Relaxed structures: P63/mmc SrIn2P2(0001) on R-3c Al2O3(0001)

4 cells of SrIn2P2(0001) on 3 of Al2O3(0001), with [2-1-10] along [10-10]; the film is strained by +0.1% and +0.1% in the plane and +0.0% along its normal. The learned potential PET-MAD placed the film on the substrate, for up to three pairs of terminations. DFT then relaxed up to 6 Å on each side of the interface, with the rest of the substrate held and the rest of the film rigid, and the same atoms of each slab alone.

The interface (48 Al, 24 In, 72 O, 24 P and 12 Sr atoms), relaxed in r2SCAN+rVV10:
180
Lattice="0 8.2256 0 -7.1236 -4.1128 0 0 0 56" pbc="T T F"
Al -2.374 -1.37 6.918
Al -4.748 2.742 6.918
Al 0.001 2.742 6.918
O -6.32 -2.845 7.111
O -4.053 -1.332 7.11
O -6.249 0.062 7.111
O -1.5 0.062 7.111
O -3.945 1.268 7.111
O -6.427 2.781 7.11
O -1.678 2.781 7.11
O -3.874 4.175 7.111
O -1.571 5.381 7.111
Al -2.374 1.37 7.993
Al -4.749 5.483 7.993
Al 0 5.483 7.993
Al -4.749 0 8.257
Al 0 0 8.257
Al -2.374 4.112 8.257
O -5.489 -1.463 9.257
O -3.112 0.089 9.258
O -5.646 1.371 9.258
O -0.896 1.371 9.258
O -3.115 2.649 9.257
O -5.486 4.202 9.258
O -0.737 4.202 9.258
O -3.271 5.484 9.258
O -0.74 6.762 9.257
Al -4.749 2.741 10.132
Al 0 2.741 10.132
Al -2.374 6.854 10.132
Al -4.749 -2.742 10.589
Al -2.375 1.371 10.589
Al 0 5.484 10.589
O -6.396 -2.631 11.435
O -3.829 -1.371 11.435
O -6.396 -0.111 11.435
O -1.647 -0.111 11.435
O -4.022 1.482 11.435
O -6.203 2.742 11.435
O -1.454 2.742 11.435
O -4.022 4.001 11.435
O -1.647 5.595 11.435
Al -4.749 0 12.273
Al 0 0 12.273
Al -2.374 4.113 12.273
Al -2.374 -1.371 12.755
Al -4.749 2.742 12.755
Al 0 2.742 12.755
O -5.476 -1.259 13.593
O -3.295 0 13.593
O -5.476 1.26 13.593
O -0.727 1.259 13.593
O -3.102 2.853 13.593
O -5.669 4.113 13.593
O -0.92 4.113 13.593
O -3.102 5.372 13.593
O -0.727 6.966 13.593
Al -4.749 -2.742 14.431
Al -2.374 1.371 14.431
Al 0 5.484 14.431
Al -4.749 0 14.914
Al 0 0 14.914
Al -2.374 4.113 14.914
O -6.203 -2.742 15.752
O -4.022 -1.482 15.752
O -6.396 0.111 15.752
O -1.647 0.111 15.752
O -3.829 1.371 15.752
O -6.396 2.63 15.752
O -1.647 2.631 15.752
O -4.022 4.224 15.752
O -1.454 5.484 15.752
Al -2.374 -1.371 16.59
Al -4.749 2.742 16.59
Al 0 2.742 16.59
Al -4.749 -2.742 17.073
Al -2.374 1.371 17.073
Al 0 5.484 17.073
O -5.669 -1.371 17.911
O -3.102 -0.111 17.911
O -5.476 1.482 17.911
O -0.727 1.482 17.911
O -3.295 2.742 17.911
O -5.476 4.001 17.911
O -0.727 4.001 17.911
O -3.102 5.595 17.911
O -0.92 6.855 17.911
Al -7.121 4.108 18.74
Al -2.376 4.116 18.731
Al -4.752 -0.003 18.765
Al -4.752 2.723 19.214
Al -0.005 2.754 19.235
Al -2.366 6.858 19.237
O -6.398 2.858 20.031
O -3.823 4.092 20.015
O -6.397 -2.785 20.132
O -4.04 -1.282 20.122
O -6.209 -0.023 20.127
O -1.47 0.049 20.109
O -4.007 1.245 20.07
O -1.629 2.81 20.098
O -1.618 5.377 20.052
Al -4.707 5.404 20.968
Al -7.095 1.397 21.06
Al -2.422 1.376 21.052
Al -7.107 -4.081 21.346
Al -2.362 4.092 21.309
Al -4.746 0.009 21.402
O -5.519 4.249 22.117
O -3.277 5.418 22.114
O -5.592 1.367 22.181
O -3.068 2.684 22.194
O -0.813 4.245 22.212
O -0.679 6.843 22.156
O -3.125 0.057 22.269
O -0.825 1.312 22.515
O -5.44 -1.265 22.635
Al -2.333 6.758 22.592
Al -4.745 2.798 22.66
Al -0.058 2.866 22.859
In -1.527 0.859 24.638
In -4.855 -1.106 24.775
In -1.611 5.483 24.831
In -5.027 3.165 25.137
P -0.332 3.143 25.422
P -3.77 0.927 25.969
P -0.274 7.349 26.2
P -3.888 5.216 26.267
Sr -6.208 1.08 27.893
Sr -2.64 3.11 27.912
Sr -6.229 -3.002 28.027
Sr -2.632 -0.993 28.09
P -5.018 -0.966 29.923
P -1.456 1.091 29.923
P -5.018 3.147 29.923
P -1.456 5.203 29.923
In -3.832 1.089 31.054
In -0.27 3.145 31.054
In -3.832 5.201 31.054
In -0.27 7.258 31.054
In -3.832 1.089 33.834
In -0.271 3.146 33.834
In -3.832 5.202 33.834
In -0.271 7.258 33.834
P -5.019 -0.966 34.966
P -1.457 1.09 34.966
P -5.019 3.147 34.966
P -1.457 5.203 34.966
Sr -6.205 -3.02 36.91
Sr -2.643 -0.964 36.91
Sr -6.205 1.093 36.91
Sr -2.643 3.149 36.91
P -3.83 1.091 38.858
P -0.269 3.147 38.858
P -3.83 5.204 38.858
P -0.269 7.26 38.858
In -5.018 -0.965 39.989
In -1.456 1.092 39.989
In -5.018 3.148 39.989
In -1.456 5.205 39.989
In -5.019 -0.964 42.77
In -1.457 1.092 42.77
In -5.019 3.149 42.77
In -1.457 5.205 42.77
P -3.83 1.091 43.904
P -0.269 3.147 43.904
P -3.83 5.204 43.904
P -0.269 7.26 43.904
Sr -6.204 -3.023 45.885
Sr -2.642 -0.967 45.885
Sr -6.204 1.089 45.885
Sr -2.642 3.146 45.885
P -5.016 -0.967 47.81
P -1.455 1.089 47.81
P -5.016 3.146 47.81
P -1.455 5.202 47.81
In -3.83 1.088 49.016
In -0.268 3.145 49.016
In -3.83 5.201 49.016
In -0.268 7.257 49.016

The strained slab of P63/mmc SrIn2P2(0001) alone (24 In, 24 P and 12 Sr atoms), relaxed in r2SCAN+rVV10:
60
Lattice="0 8.2256 0 -7.1236 -4.1128 0 0 0 38.4" pbc="T T F"
In -1.314 0.784 6.842
In -1.314 4.897 6.842
In -5.127 -1.26 7.933
In -5.128 2.853 7.933
P -3.757 0.798 8.402
P -3.757 4.911 8.402
P -0.36 2.833 8.576
P -0.36 6.945 8.576
Sr -6.3 -3.327 10.54
Sr -2.63 -1.261 10.481
Sr -6.3 0.786 10.54
Sr -2.629 2.852 10.481
P -5.053 -1.26 12.456
P -1.492 0.796 12.456
P -5.053 2.853 12.456
P -1.492 4.909 12.456
In -3.867 0.794 13.587
In -0.305 2.851 13.587
In -3.867 4.907 13.587
In -0.305 6.964 13.587
In -3.867 0.795 16.367
In -0.306 2.851 16.367
In -3.867 4.908 16.367
In -0.306 6.964 16.367
P -5.054 -1.26 17.499
P -1.492 0.796 17.499
P -5.054 2.853 17.499
P -1.492 4.909 17.499
Sr -6.24 -3.314 19.444
Sr -2.678 -1.258 19.444
Sr -6.24 0.798 19.444
Sr -2.678 2.855 19.444
P -3.865 0.797 21.391
P -0.304 2.853 21.391
P -3.865 4.909 21.391
P -0.304 6.966 21.391
In -5.053 -1.259 22.522
In -1.491 0.798 22.522
In -5.053 2.854 22.522
In -1.491 4.91 22.522
In -5.054 -1.258 25.303
In -1.492 0.798 25.303
In -5.054 2.855 25.303
In -1.492 4.911 25.303
P -3.865 0.797 26.437
P -0.304 2.853 26.437
P -3.865 4.91 26.437
P -0.304 6.966 26.437
Sr -6.239 -3.318 28.418
Sr -2.677 -1.261 28.418
Sr -6.239 0.795 28.418
Sr -2.677 2.851 28.418
P -5.051 -1.261 30.343
P -1.49 0.795 30.343
P -5.051 2.852 30.343
P -1.49 4.908 30.343
In -3.865 0.794 31.549
In -0.303 2.85 31.549
In -3.865 4.907 31.549
In -0.303 6.963 31.549
